Relaxed structures: Hf2Co5B4

In Hf2Co5B4, one Co atom in 15 (site 1 of 3) was replaced by Mn, Ru or Au. All runs used one cell of 33 atoms, in which the atoms and the lattice relaxed.

Hf2Co5B4 (Fmmm), relaxed in r2SCAN:
{"group": "Fmmm", "cell": {"a": 4.851, "b": 8.709, "c": 10.661}, "sites": [["B", "16m", 0, 0.1405, 0.1391], ["Co", "4a", 0, 0, 0], ["Co", "8e", 0.25, 0.25, 0], ["Co", "8f", 0.25, 0.25, 0.25], ["Hf", "8i", 0, 0, 0.3565]]}

Hf2Co5B4 (Fmmm), relaxed in PBEsol:
{"group": "Fmmm", "cell": {"a": 4.828, "b": 8.643, "c": 10.68}, "sites": [["B", "16m", 0, 0.1387, 0.1398], ["Co", "4a", 0, 0, 0], ["Co", "8e", 0.25, 0.25, 0], ["Co", "8f", 0.25, 0.25, 0.25], ["Hf", "8i", 0, 0, 0.3571]]}

Hf2Co5B4 (Fmmm), relaxed in HSE06:
{"group": "Fmmm", "cell": {"a": 4.867, "b": 8.729, "c": 10.543}, "sites": [["B", "16m", 0, 0.1459, 0.1364], ["Co", "4a", 0, 0, 0], ["Co", "8e", 0.25, 0.25, 0], ["Co", "8f", 0.25, 0.25, 0.25], ["Hf", "8i", 0, 0, 0.3544]]}

Mn substituting for Co (site 1 of 3) in Hf2Co5B4 (Fmmm), 1 in 15, relaxed in r2SCAN:
{"group": "Fmmm", "cell": {"a": 8.793, "b": 10.63, "c": 14.528}, "sites": [["B", "16o", 0.1463, 0.1372, 0], ["B", "32p", 0.1402, 0.1391, 0.333], ["Co", "8d", 0.25, 0, 0.25], ["Co", "8f", 0.25, 0.25, 0.25], ["Co", "8i", 0, 0, 0.3308], ["Co", "16j", 0.25, 0.25, 0.0839], ["Co", "16n", 0.2462, 0, 0.4163], ["Hf", "8h", 0, 0.1449, 0.5], ["Hf", "16m", 0, 0.1432, 0.1649], ["Mn", "4a", 0, 0, 0]]}

Mn substituting for Co (site 1 of 3) in Hf2Co5B4 (Fmmm), 1 in 15, relaxed in PBEsol:
{"group": "Fmmm", "cell": {"a": 8.728, "b": 10.639, "c": 14.468}, "sites": [["B", "16o", 0.1458, 0.1372, 0], ["B", "32p", 0.1377, 0.1401, 0.333], ["Co", "8d", 0.25, 0, 0.25], ["Co", "8f", 0.25, 0.25, 0.25], ["Co", "8i", 0, 0, 0.3309], ["Co", "16j", 0.25, 0.25, 0.084], ["Co", "16n", 0.2462, 0, 0.4162], ["Hf", "8h", 0, 0.1446, 0.5], ["Hf", "16m", 0, 0.1427, 0.1652], ["Mn", "4a", 0, 0, 0]]}

Mn substituting for Co (site 1 of 3) in Hf2Co5B4 (Fmmm), 1 in 15, relaxed in HSE06:
{"group": "Fmmm", "cell": {"a": 8.809, "b": 10.507, "c": 14.571}, "sites": [["B", "16o", 0.15, 0.1351, 0], ["B", "32p", 0.1455, 0.1366, 0.3328], ["Co", "8d", 0.25, 0, 0.25], ["Co", "8f", 0.25, 0.25, 0.25], ["Co", "8i", 0, 0, 0.3303], ["Co", "16j", 0.25, 0.25, 0.0838], ["Co", "16n", 0.2445, 0, 0.4166], ["Hf", "8h", 0, 0.1459, 0.5], ["Hf", "16m", 0, 0.1442, 0.1639], ["Mn", "4a", 0, 0, 0]]}

Ru substituting for Co (site 1 of 3) in Hf2Co5B4 (Fmmm), 1 in 15, relaxed in r2SCAN:
{"group": "Fmmm", "cell": {"a": 8.87, "b": 10.661, "c": 14.582}, "sites": [["B", "16o", 0.1609, 0.1367, 0], ["B", "32p", 0.1372, 0.1402, 0.332], ["Co", "8d", 0.25, 0, 0.25], ["Co", "8f", 0.25, 0.25, 0.25], ["Co", "8i", 0, 0, 0.3291], ["Co", "16j", 0.25, 0.25, 0.0852], ["Co", "16n", 0.2402, 0, 0.4156], ["Hf", "8h", 0, 0.1467, 0.5], ["Hf", "16m", 0, 0.1441, 0.1674], ["Ru", "4a", 0, 0, 0]]}

Ru substituting for Co (site 1 of 3) in Hf2Co5B4 (Fmmm), 1 in 15, relaxed in PBEsol:
{"group": "Fmmm", "cell": {"a": 8.779, "b": 10.699, "c": 14.518}, "sites": [["B", "16o", 0.1629, 0.1355, 0], ["B", "32p", 0.1332, 0.1419, 0.3319], ["Co", "8d", 0.25, 0, 0.25], ["Co", "8f", 0.25, 0.25, 0.25], ["Co", "8i", 0, 0, 0.3286], ["Co", "16j", 0.25, 0.25, 0.0854], ["Co", "16n", 0.2396, 0, 0.4151], ["Hf", "8h", 0, 0.1463, 0.5], ["Hf", "16m", 0, 0.143, 0.1672], ["Ru", "4a", 0, 0, 0]]}

Ru substituting for Co (site 1 of 3) in Hf2Co5B4 (Fmmm), 1 in 15, relaxed in HSE06:
{"group": "Fmmm", "cell": {"a": 8.908, "b": 10.52, "c": 14.618}, "sites": [["B", "16o", 0.1613, 0.1363, 0], ["B", "32p", 0.1445, 0.1368, 0.332], ["Co", "8d", 0.25, 0, 0.25], ["Co", "8f", 0.25, 0.25, 0.25], ["Co", "8i", 0, 0, 0.3291], ["Co", "16j", 0.25, 0.25, 0.0849], ["Co", "16n", 0.2408, 0, 0.4161], ["Hf", "8h", 0, 0.1483, 0.5], ["Hf", "16m", 0, 0.1467, 0.167], ["Ru", "4a", 0, 0, 0]]}

Au substituting for Co (site 1 of 3) in Hf2Co5B4 (Fmmm), 1 in 15, relaxed in r2SCAN:
{"group": "C2/m", "cell": {"a": 10.753, "b": 8.803, "c": 9.112, "beta": 126.02}, "sites": [["Au", "2d", 0, 0.5, 0.5], ["B", "8j", 0.0194, 0.1098, 0.8322], ["B", "8j", 0.1322, 0.3216, 0.4984], ["B", "8j", 0.1881, 0.3515, 0.1589], ["Co", "4e", 0.25, 0.25, 0], ["Co", "4g", 0, 0.2398, 0], ["Co", "4i", 0.1824, 0, 0.8417], ["Co", "8j", 0.0853, 0.2374, 0.6714], ["Co", "8j", 0.1632, 0.2454, 0.3285], ["Hf", "4i", 0.0225, 0.5, 0.8468], ["Hf", "4i", 0.1496, 0, 0.5054], ["Hf", "4i", 0.1892, 0, 0.1564]]}

Au substituting for Co (site 1 of 3) in Hf2Co5B4 (Fmmm), 1 in 15, relaxed in PBEsol:
{"group": "C2/m", "cell": {"a": 10.809, "b": 8.722, "c": 9.086, "beta": 126.29}, "sites": [["Au", "2d", 0, 0.5, 0.5], ["B", "8j", 0.0195, 0.1113, 0.8329], ["B", "8j", 0.1322, 0.3203, 0.5001], ["B", "8j", 0.1883, 0.3552, 0.1601], ["Co", "4e", 0.25, 0.25, 0], ["Co", "4g", 0, 0.242, 0], ["Co", "4i", 0.1807, 0, 0.8431], ["Co", "8j", 0.0847, 0.237, 0.6719], ["Co", "8j", 0.1628, 0.2463, 0.3284], ["Hf", "4i", 0.0237, 0.5, 0.8457], ["Hf", "4i", 0.1495, 0, 0.5062], ["Hf", "4i", 0.1892, 0, 0.1581]]}

Au substituting for Co (site 1 of 3) in Hf2Co5B4 (Fmmm), 1 in 15, relaxed in HSE06:
{"group": "C2/m", "cell": {"a": 10.611, "b": 8.825, "c": 9.093, "beta": 125.65}, "sites": [["Au", "2d", 0, 0.5, 0.5], ["B", "8j", 0.0262, 0.1212, 0.8335], ["B", "8j", 0.1334, 0.3242, 0.4977], ["B", "8j", 0.19, 0.3488, 0.1597], ["Co", "4e", 0.25, 0.25, 0], ["Co", "4g", 0, 0.2397, 0], ["Co", "4i", 0.1819, 0, 0.8395], ["Co", "8j", 0.0857, 0.2398, 0.6704], ["Co", "8j", 0.1631, 0.2452, 0.3283], ["Hf", "4i", 0.0201, 0.5, 0.8463], ["Hf", "4i", 0.1516, 0, 0.5041], ["Hf", "4i", 0.1873, 0, 0.1555]]}
